Relaxed surfaces of Zn2Fe3CrO8 (R-3m)

Miller indices refer to the conventional cell with roughly a = 6.0 Å, c = 14.8 Å. A slab's termination, or an adsorbate's site, needn't be the most stable one. Unless it was free, the lattice is the bulk crystal's, which may come from another functional.

A (01-12) slab (4 Cr, 12 Fe, 32 O and 8 Zn atoms, net moment 48 μB), relaxed in r2SCAN+U with the first 26 atoms held:
56
Lattice="8.4178 0 0 -0.0162 8.4178 0 0 0 22.6978" pbc="T T F"
Fe 2.084 2.088 9.046
O 4.113 2.195 8.97
O 2.187 4.117 8.97
Cr 4.185 4.193 9.046
Fe 6.285 6.297 9.046
O 8.313 6.404 8.97
O 6.387 8.326 8.97
Cr 8.385 8.402 9.046
O 1.982 0.059 9.122
O 0.056 1.982 9.122
O 6.182 4.268 9.122
O 4.256 6.191 9.122
Zn 5.245 1.038 10.103
Zn 1.028 5.247 10.103
O 0.056 0.056 11.044
O 4.256 4.265 11.044
O 1.995 1.999 11.065
O 6.196 6.208 11.065
Fe 8.393 2.084 11.151
O 6.374 2.169 11.236
Fe 6.285 4.189 11.151
Fe 4.176 6.293 11.151
O 2.157 6.378 11.236
Fe 2.068 8.397 11.151
O 8.313 4.112 11.257
O 4.096 8.321 11.257
Zn 5.26 5.259 6.533
O 6.129 2.036 6.817
O 2.021 6.133 6.818
O 6.479 6.49 6.846
O 4.375 0.052 6.875
O 0.044 4.374 6.874
Fe 6.345 0.143 7.021
Fe 4.177 1.953 7.024
O 2.243 2.247 7.045
O 4.049 4.055 6.963
Fe 1.943 4.177 7.024
Fe 0.131 6.347 7.02
O 8.267 8.285 7.101
Zn 7.375 3.102 7.859
Zn 3.087 7.382 7.855
Zn 3.17 3.175 12.302
Zn 7.294 7.308 12.335
O 6.475 4.031 13.137
Cr 8.386 4.297 13.143
O 4.017 6.483 13.138
Cr 4.28 8.394 13.143
Fe 6.124 2.096 13.183
Fe 2.084 6.127 13.183
O 6.179 0.136 13.311
O 4.233 1.918 13.347
O 8.251 2.271 13.304
O 1.91 4.235 13.347
O 0.125 6.18 13.31
O 2.254 8.257 13.302
Zn 1.18 1.184 13.664

A (01-12) slab with CO added as an adsorbate (1 C, 4 Cr, 12 Fe, 33 O and 8 Zn atoms, net moment 48 μB), relaxed in r2SCAN+U with the first 15 atoms held:
58
Lattice="8.4178 0 0 -0.0162 8.4178 0 0 0 22.6978" pbc="T T F"
Zn 1.18 1.184 6.533
O 6.179 0.136 6.887
O 4.233 1.918 6.85
O 8.251 2.271 6.894
O 1.91 4.235 6.85
O 0.125 6.18 6.887
O 2.254 8.257 6.896
Fe 6.124 2.096 7.014
Fe 2.084 6.127 7.015
O 6.475 4.031 7.061
Cr 8.386 4.297 7.054
O 4.017 6.483 7.06
Cr 4.28 8.394 7.054
Zn 3.17 3.175 7.895
Zn 7.294 7.308 7.862
O 6.374 2.188 8.988
O 8.327 4.103 8.955
Fe 6.268 4.215 8.986
Fe 4.198 6.278 8.987
O 2.17 6.376 8.984
O 4.086 8.339 8.953
O 0.067 0.067 9.082
O 1.976 1.977 9.055
Fe 8.374 2.083 9.06
O 4.259 4.264 9.149
O 6.21 6.221 9.123
Fe 2.069 8.371 9.094
Zn 5.243 1.052 10.067
Zn 1.036 5.255 10.068
O 1.986 0.04 11.083
O 0.049 1.977 11.052
O 4.096 2.208 11.144
Cr 4.169 4.197 11.124
O 6.169 4.282 11.132
O 4.257 6.186 11.086
Fe 6.256 6.306 11.12
O 8.309 6.424 11.133
Cr 8.39 8.403 11.118
Fe 2.06 2.058 11.185
O 2.183 4.112 11.158
O 6.399 8.343 11.152
Zn 7.398 3.089 12.246
Zn 3.148 7.336 12.344
Fe 6.315 0.112 13.113
Fe 4.182 2.007 13.099
O 2.243 2.285 13.14
Fe 1.987 4.229 13.118
Fe 0.093 6.362 13.082
O 8.241 8.3 13.061
O 4.101 4.098 13.156
O 6.441 6.441 13.205
O 4.375 0.106 13.278
O 0.028 4.368 13.32
O 1.983 6.149 13.332
O 6.149 2.061 13.371
Zn 5.705 4.824 13.757
C 6.712 3.818 15.231
O 7.278 3.269 16.033

A (01-12) slab with CO added as an adsorbate (1 C, 4 Cr, 12 Fe, 33 O and 8 Zn atoms, net moment 46 μB), relaxed in r2SCAN+U with the first 15 atoms held:
58
Lattice="8.4178 0 0 -0.0162 8.4178 0 0 0 22.6978" pbc="T T F"
Zn 1.18 1.184 6.533
O 6.179 0.136 6.887
O 4.233 1.918 6.85
O 8.251 2.271 6.894
O 1.91 4.235 6.85
O 0.125 6.18 6.887
O 2.254 8.257 6.896
Fe 6.124 2.096 7.014
Fe 2.084 6.127 7.015
O 6.475 4.031 7.061
Cr 8.386 4.297 7.054
O 4.017 6.483 7.06
Cr 4.28 8.394 7.054
Zn 3.17 3.175 7.895
Zn 7.294 7.308 7.862
O 1.97 1.962 9.003
Fe 8.348 2.096 9.02
O 6.364 2.18 8.985
O 8.339 4.122 8.965
Fe 6.282 4.234 9.027
O 6.188 6.209 9.048
Fe 4.219 6.265 8.984
O 2.181 6.354 8.998
Fe 2.088 8.343 9.046
O 4.11 8.331 8.965
O 0.064 0.056 9.088
O 4.249 4.254 9.166
Zn 5.278 1.03 10.097
Zn 1.048 5.256 10.143
O 2.028 0.041 11.001
O 0.054 2.018 10.997
Fe 2.05 2.105 11.035
Cr 0.062 0.05 11.082
Cr 4.157 4.146 11.113
O 6.138 4.209 11.14
Fe 6.337 6.365 11.09
O 6.513 0.025 11.244
O 4.079 2.156 11.205
O 2.197 4.044 11.157
O 4.296 6.131 11.226
O 8.378 6.491 11.251
Zn 7.334 3.093 12.256
Zn 3.069 7.313 12.291
O 0.212 0.273 13.09
O 1.942 1.818 13.109
Fe 4.285 1.956 13.129
Fe 6.283 0.075 13.162
O 4.06 3.969 13.234
Fe 0.124 6.163 13.173
O 4.352 0.067 13.26
Fe 2.005 4.178 13.269
O 0.039 4.284 13.284
O 6.174 1.974 13.391
Zn 5.358 5.262 13.401
O 1.951 6.24 13.433
O 6.613 6.589 13.552
C 1.077 1.034 13.815
O 1.066 1.024 15.017

A (01-12) slab with CO added as an adsorbate (1 C, 4 Cr, 12 Fe, 33 O and 8 Zn atoms, net moment 48 μB), relaxed in r2SCAN+U with the first 15 atoms held:
58
Lattice="8.4178 0 0 -0.0162 8.4178 0 0 0 22.6978" pbc="T T F"
Zn 5.26 5.259 6.533
O 6.129 2.036 6.817
O 2.021 6.133 6.818
O 6.479 6.49 6.846
O 4.375 0.052 6.875
O 0.044 4.374 6.875
Fe 6.345 0.143 7.021
Fe 4.177 1.953 7.025
O 2.243 2.247 7.045
O 4.049 4.055 6.964
Fe 1.943 4.177 7.025
Fe 0.131 6.347 7.021
O 8.267 8.285 7.102
Zn 7.375 3.102 7.86
Zn 3.087 7.382 7.855
Fe 2.067 2.064 8.984
O 4.099 2.191 9.001
O 2.187 4.099 8.997
Cr 4.169 4.178 9.045
O 6.161 4.298 9.029
O 4.279 6.173 9.037
O 8.311 6.418 8.992
O 6.398 8.328 8.995
Cr 8.384 8.4 9.031
O 1.978 0.043 9.084
O 0.043 1.974 9.077
Fe 6.29 6.309 9.075
Zn 5.219 1.013 10.092
Zn 1.027 5.243 10.058
Fe 8.352 2.078 11.043
O 4.245 4.262 11.008
O 6.208 6.223 11.05
O 0.071 0.061 11.081
O 1.958 1.964 11.11
O 6.363 2.183 11.133
O 2.166 6.366 11.144
Fe 2.085 8.362 11.056
O 8.319 4.092 11.177
Fe 6.255 4.21 11.173
Fe 4.198 6.284 11.185
O 4.081 8.327 11.241
Zn 3.147 3.148 12.257
Zn 7.307 7.318 12.305
Fe 6.124 2.07 13.095
O 6.457 4.029 13.099
Cr 8.379 4.269 13.074
Fe 2.04 6.119 13.103
O 4.002 6.443 13.117
O 6.179 0.135 13.249
Cr 4.24 8.369 13.228
O 4.24 1.915 13.292
O 8.212 2.267 13.251
O 1.894 4.229 13.29
O 0.104 6.154 13.26
O 2.227 8.211 13.259
Zn 1.134 1.146 13.52
C 4.449 8.141 15.263
O 4.66 7.937 16.352

A (01-12) slab with CO added as an adsorbate (1 C, 4 Cr, 12 Fe, 33 O and 8 Zn atoms, net moment 48 μB), relaxed in r2SCAN+U with the first 15 atoms held:
58
Lattice="8.4178 0 0 -0.0162 8.4178 0 0 0 22.6978" pbc="T T F"
Zn 5.26 5.259 6.533
O 6.129 2.036 6.817
O 2.021 6.133 6.818
O 6.479 6.49 6.846
O 4.375 0.052 6.875
O 0.044 4.374 6.875
Fe 6.345 0.143 7.021
Fe 4.177 1.953 7.025
O 2.243 2.247 7.045
O 4.049 4.055 6.964
Fe 1.943 4.177 7.025
Fe 0.131 6.347 7.021
O 8.267 8.285 7.102
Zn 7.375 3.102 7.86
Zn 3.087 7.382 7.855
Fe 2.05 2.053 8.982
O 4.096 2.199 8.996
O 2.191 4.099 8.996
Cr 4.172 4.18 9.035
O 6.165 4.296 9.041
O 4.283 6.173 9.042
O 8.31 6.413 8.991
O 6.396 8.323 8.991
Cr 8.383 8.4 9.028
O 1.974 0.039 9.096
O 0.035 1.974 9.097
Fe 6.296 6.309 9.088
Zn 5.24 1.038 10.054
Zn 1.028 5.243 10.052
O 4.263 4.271 11
O 0.043 0.043 11.058
O 1.973 1.976 11.098
Fe 8.366 2.049 11.099
O 6.211 6.224 11.07
Fe 2.032 8.37 11.098
O 6.355 2.175 11.159
O 8.323 4.091 11.178
Fe 6.276 4.208 11.177
Fe 4.195 6.284 11.177
O 2.162 6.359 11.159
O 4.075 8.331 11.179
Zn 3.169 3.175 12.186
Zn 7.32 7.334 12.343
Fe 6.15 2.05 13.113
O 6.474 3.999 13.122
Cr 8.385 4.244 13.069
Fe 2.038 6.154 13.113
O 3.986 6.482 13.122
Cr 4.229 8.393 13.07
O 8.281 2.22 13.186
O 2.204 8.285 13.186
O 6.133 0.123 13.275
O 4.215 1.931 13.321
O 1.923 4.219 13.321
O 0.111 6.133 13.277
Zn 1.467 1.47 13.745
C 2.471 2.466 15.243
O 3.028 3.015 16.052

A (01-12) slab (4 Cr, 12 Fe, 32 O and 8 Zn atoms, net moment 48 μB), relaxed in r2SCAN+U with the first 15 atoms held:
56
Lattice="8.4178 0 0 -0.0162 8.4178 0 0 0 22.6978" pbc="T T F"
Zn 5.26 5.259 6.533
O 6.129 2.036 6.817
O 2.021 6.133 6.818
O 6.479 6.49 6.846
O 4.375 0.052 6.875
O 0.044 4.374 6.875
Fe 6.345 0.143 7.021
Fe 4.177 1.953 7.025
O 2.243 2.247 7.045
O 4.049 4.055 6.964
Fe 1.943 4.177 7.025
Fe 0.131 6.347 7.021
O 8.267 8.285 7.102
Zn 7.375 3.102 7.86
Zn 3.087 7.382 7.855
Fe 2.062 2.065 8.986
O 4.096 2.195 8.998
O 2.187 4.1 8.998
Cr 4.17 4.179 9.043
O 6.162 4.295 9.034
O 4.282 6.171 9.034
O 8.313 6.417 8.993
O 6.401 8.326 8.993
Cr 8.383 8.4 9.03
O 1.975 0.044 9.083
O 0.04 1.975 9.084
Fe 6.292 6.305 9.081
Zn 5.243 1.039 10.065
Zn 1.029 5.245 10.064
O 4.249 4.257 11.007
O 0.061 0.061 11.079
O 1.96 1.963 11.113
Fe 8.353 2.079 11.056
O 6.212 6.224 11.055
Fe 2.062 8.357 11.055
O 6.363 2.181 11.153
O 8.322 4.094 11.184
Fe 6.261 4.21 11.184
Fe 4.197 6.269 11.184
O 2.169 6.367 11.152
O 4.077 8.33 11.184
Zn 3.149 3.155 12.26
Zn 7.305 7.319 12.326
Fe 6.132 2.073 13.123
O 6.468 4.03 13.11
Cr 8.391 4.277 13.081
Fe 2.061 6.136 13.123
O 4.018 6.475 13.109
Cr 4.26 8.399 13.081
O 6.162 0.132 13.263
O 4.239 1.915 13.295
O 8.226 2.27 13.256
O 1.906 4.243 13.294
O 0.119 6.162 13.263
O 2.253 8.23 13.257
Zn 1.166 1.168 13.535

A (01-12) slab with H2O added as an adsorbate (4 Cr, 12 Fe, 2 H, 33 O and 8 Zn atoms, net moment 48 μB), relaxed in r2SCAN+U with the first 15 atoms held:
59
Lattice="8.4178 0 0 -0.0162 8.4178 0 0 0 22.6978" pbc="T T F"
Zn 1.18 1.184 6.533
O 6.179 0.136 6.887
O 4.233 1.918 6.85
O 8.251 2.271 6.894
O 1.91 4.235 6.85
O 0.125 6.18 6.887
O 2.254 8.257 6.896
Fe 6.124 2.096 7.014
Fe 2.084 6.127 7.015
O 6.475 4.031 7.061
Cr 8.386 4.297 7.054
O 4.017 6.483 7.06
Cr 4.28 8.394 7.054
Zn 3.17 3.175 7.895
Zn 7.294 7.308 7.862
O 6.376 2.179 8.985
O 8.335 4.099 8.954
Fe 6.271 4.21 8.988
Fe 4.202 6.276 8.981
O 2.168 6.376 8.988
O 4.085 8.339 8.955
O 0.067 0.063 9.092
O 1.973 1.977 9.057
Fe 8.367 2.082 9.094
O 4.257 4.268 9.142
O 6.212 6.223 9.123
Fe 2.065 8.373 9.064
Zn 5.257 1.044 10.073
Zn 1.033 5.248 10.071
O 1.983 0.042 11.062
O 0.046 1.983 11.083
O 4.112 2.209 11.144
Cr 4.194 4.194 11.125
O 6.182 4.275 11.084
O 4.259 6.19 11.099
Fe 6.264 6.27 11.124
O 6.408 8.316 11.144
Cr 8.388 8.401 11.131
Fe 2.067 2.055 11.168
O 2.2 4.115 11.155
O 8.325 6.409 11.174
Zn 3.164 7.433 12.23
Zn 7.353 3.17 12.332
Fe 6.341 0.12 13.099
Fe 4.249 2.037 13.109
O 2.278 2.236 13.129
Fe 2.024 4.14 13.102
O 4.088 4.121 13.134
Fe 0.008 6.313 13.126
O 8.266 8.249 13.074
O 6.415 6.427 13.223
O 4.383 0.099 13.281
O 6.174 2.018 13.328
O 0.133 4.385 13.269
O 2.044 6.219 13.423
Zn 4.936 5.598 14.009
H 2.574 6.296 14.311
O 3.701 6.102 15.32
H 3.9 6.952 15.72

A (01-12) slab with H2O added as an adsorbate (4 Cr, 12 Fe, 2 H, 33 O and 8 Zn atoms, net moment 48 μB), relaxed in r2SCAN+U with the first 15 atoms held:
59
Lattice="8.4178 0 0 -0.0162 8.4178 0 0 0 22.6978" pbc="T T F"
Zn 5.26 5.259 6.533
O 6.129 2.036 6.817
O 2.021 6.133 6.818
O 6.479 6.49 6.846
O 4.375 0.052 6.875
O 0.044 4.374 6.875
Fe 6.345 0.143 7.021
Fe 4.177 1.953 7.025
O 2.243 2.247 7.045
O 4.049 4.055 6.964
Fe 1.943 4.177 7.025
Fe 0.131 6.347 7.021
O 8.267 8.285 7.102
Zn 7.375 3.102 7.86
Zn 3.087 7.382 7.855
Fe 2.061 2.067 8.984
O 4.094 2.195 8.997
O 2.183 4.101 9
Cr 4.168 4.178 9.045
O 6.163 4.292 9.043
O 4.283 6.17 9.034
O 8.314 6.416 8.995
O 6.4 8.323 8.992
Cr 8.384 8.401 9.029
O 1.974 0.045 9.08
O 0.04 1.978 9.085
Fe 6.295 6.303 9.08
Zn 5.238 1.035 10.057
Zn 1.009 5.226 10.083
O 4.25 4.255 11.008
Fe 2.059 8.355 11.049
O 0.06 0.069 11.076
O 1.961 1.963 11.115
Fe 8.359 2.101 11.057
O 6.361 2.176 11.143
O 6.21 6.22 11.056
O 2.165 6.367 11.144
O 8.317 4.098 11.225
Fe 6.269 4.208 11.186
Fe 4.194 6.265 11.178
O 4.075 8.325 11.18
Zn 3.141 3.16 12.261
Zn 7.315 7.327 12.298
Fe 6.116 2.041 13.097
O 6.418 4.007 13.125
Fe 2.056 6.127 13.107
O 4.013 6.466 13.11
Cr 4.247 8.39 13.076
Cr 8.364 4.249 13.188
O 6.153 0.108 13.268
O 4.225 1.904 13.294
O 8.206 2.247 13.251
O 1.905 4.245 13.3
O 0.118 6.194 13.285
O 2.251 8.225 13.255
Zn 1.165 1.166 13.527
H 7.009 4.416 15.158
H 8.09 5.492 15.172
O 7.968 4.531 15.263

A (01-12) slab with H2O added as an adsorbate (4 Cr, 12 Fe, 2 H, 33 O and 8 Zn atoms, net moment 48 μB), relaxed in r2SCAN+U with the first 15 atoms held:
59
Lattice="8.4178 0 0 -0.0162 8.4178 0 0 0 22.6978" pbc="T T F"
Zn 1.18 1.184 6.533
O 6.179 0.136 6.887
O 4.233 1.918 6.85
O 8.251 2.271 6.894
O 1.91 4.235 6.85
O 0.125 6.18 6.887
O 2.254 8.257 6.896
Fe 6.124 2.096 7.014
Fe 2.084 6.127 7.015
O 6.475 4.031 7.061
Cr 8.386 4.297 7.054
O 4.017 6.483 7.06
Cr 4.28 8.394 7.054
Zn 3.17 3.175 7.895
Zn 7.294 7.308 7.862
O 6.373 2.182 8.985
O 8.332 4.101 8.953
Fe 6.271 4.21 8.987
Fe 4.201 6.277 8.986
O 2.173 6.378 8.988
O 4.085 8.337 8.955
O 0.067 0.067 9.08
O 1.973 1.978 9.056
Fe 8.369 2.084 9.088
O 6.21 6.222 9.12
Fe 2.066 8.377 9.066
O 4.255 4.266 9.15
Zn 5.251 1.048 10.068
Zn 1.039 5.246 10.069
O 1.982 0.045 11.06
O 0.037 1.986 11.075
Cr 4.188 4.182 11.124
O 6.174 4.277 11.09
O 4.271 6.179 11.119
Fe 6.287 6.276 11.116
O 8.324 6.418 11.15
O 6.401 8.321 11.14
Cr 8.388 8.407 11.117
Fe 2.053 2.061 11.183
O 4.105 2.194 11.155
O 2.201 4.108 11.15
Zn 3.101 7.379 12.247
Zn 7.338 3.154 12.326
Fe 6.366 0.119 13.09
Fe 4.217 2.009 13.116
O 2.264 2.249 13.133
Fe 1.987 4.186 13.103
Fe 0.09 6.325 13.11
O 8.282 8.276 13.052
O 4.08 4.082 13.168
O 6.458 6.466 13.228
O 4.358 0.066 13.339
O 6.148 2.005 13.325
O 0.09 4.375 13.263
O 2.022 6.165 13.392
Zn 5.014 5.511 13.86
H 3.028 6.418 14.725
H 4.108 7.497 14.703
O 3.927 6.606 15.125

A (01-12) slab with H2O added as an adsorbate (4 Cr, 12 Fe, 2 H, 33 O and 8 Zn atoms, net moment 48 μB), relaxed in r2SCAN+U with the first 15 atoms held:
59
Lattice="8.4178 0 0 -0.0162 8.4178 0 0 0 22.6978" pbc="T T F"
Zn 5.26 5.259 6.533
O 6.129 2.036 6.817
O 2.021 6.133 6.818
O 6.479 6.49 6.846
O 4.375 0.052 6.875
O 0.044 4.374 6.875
Fe 6.345 0.143 7.021
Fe 4.177 1.953 7.025
O 2.243 2.247 7.045
O 4.049 4.055 6.964
Fe 1.943 4.177 7.025
Fe 0.131 6.347 7.021
O 8.267 8.285 7.102
Zn 7.375 3.102 7.86
Zn 3.087 7.382 7.855
Fe 2.051 2.054 8.981
O 4.096 2.198 8.996
O 2.19 4.1 8.996
Cr 4.17 4.178 9.037
O 6.164 4.295 9.039
O 4.282 6.172 9.039
O 8.311 6.414 8.991
O 6.397 8.324 8.992
Cr 8.384 8.401 9.03
O 1.974 0.039 9.097
O 0.036 1.975 9.098
Fe 6.296 6.309 9.081
Zn 5.241 1.039 10.056
Zn 1.028 5.244 10.055
O 4.256 4.264 11.002
O 0.048 0.049 11.061
O 1.975 1.979 11.095
Fe 8.373 2.055 11.099
O 6.21 6.222 11.059
Fe 2.039 8.376 11.098
O 6.359 2.177 11.155
O 8.33 4.09 11.186
Fe 6.272 4.207 11.172
Fe 4.194 6.28 11.171
O 2.164 6.363 11.155
O 4.074 8.338 11.186
Zn 3.154 3.161 12.195
Zn 7.312 7.326 12.328
Fe 6.171 2.054 13.112
O 6.471 4.018 13.111
Cr 8.376 4.257 13.077
Fe 2.042 6.176 13.111
O 4.005 6.479 13.11
Cr 4.24 8.384 13.077
O 8.247 2.223 13.202
O 2.206 8.251 13.202
O 6.139 0.118 13.266
O 4.244 1.939 13.343
O 1.931 4.249 13.342
O 0.106 6.14 13.266
Zn 1.298 1.3 13.834
H 3.273 2.197 14.699
H 2.195 3.277 14.707
O 2.383 2.384 15.12
